Relaxed structures from a DFT study of gaseous Ir(OAc)2; name: bis(acetato)iridium

They can include metastable forms and fragments. An ion may have rearranged or come apart. Learned potentials proposed many of the starting structures.

The neutral form of Ir(OAc)2 (4 C, 6 H, 1 Ir and 4 O atoms, doublet), relaxed in ωB97X-D3(BJ):
15
pbc="F F F"
Ir 0 -0.001 0.001
O 0.328 1.947 0.552
C -0.564 1.867 1.461
C -0.882 2.999 2.381
O -1.142 0.732 1.539
H -0.684 3.957 1.883
H -0.23 2.923 3.266
H -1.927 2.936 2.711
O -0.333 -1.947 -0.554
C 0.561 -1.867 -1.461
C 0.882 -3 -2.38
O 1.14 -0.732 -1.538
H 0.644 -3.957 -1.899
H 0.265 -2.899 -3.287
H 1.939 -2.959 -2.675

The cation of Ir(OAc)2 (4 C, 6 H, 1 Ir and 4 O atoms, charge +1, triplet), relaxed in ωB97X-D3(BJ):
15
pbc="F F F"
Ir 0 -0.001 0.001
O 0.347 1.895 0.522
C -0.554 1.85 1.448
C -0.873 2.971 2.349
O -1.113 0.685 1.51
H -0.65 3.927 1.859
H -0.227 2.875 3.24
H -1.921 2.909 2.674
O -0.347 -1.897 -0.52
C 0.553 -1.852 -1.446
C 0.872 -2.971 -2.35
O 1.111 -0.686 -1.509
H 0.618 -3.927 -1.875
H 0.255 -2.851 -3.257
H 1.929 -2.926 -2.646

The anion of Ir(OAc)2 (4 C, 6 H, 1 Ir and 4 O atoms, charge -1, singlet), relaxed in ωB97X-D3(BJ):
15
pbc="F F F"
Ir 0.001 -0.001 0.001
O 0.306 2.024 0.587
C -0.581 1.91 1.482
C -0.899 3.055 2.416
O -1.171 0.795 1.592
H -0.682 4.016 1.929
H -0.268 2.97 3.316
H -1.952 3.011 2.728
O -0.305 -2.025 -0.586
C 0.582 -1.91 -1.482
C 0.899 -3.054 -2.417
O 1.172 -0.796 -1.59
H 0.675 -4.016 -1.933
H 0.271 -2.964 -3.319
H 1.953 -3.014 -2.725
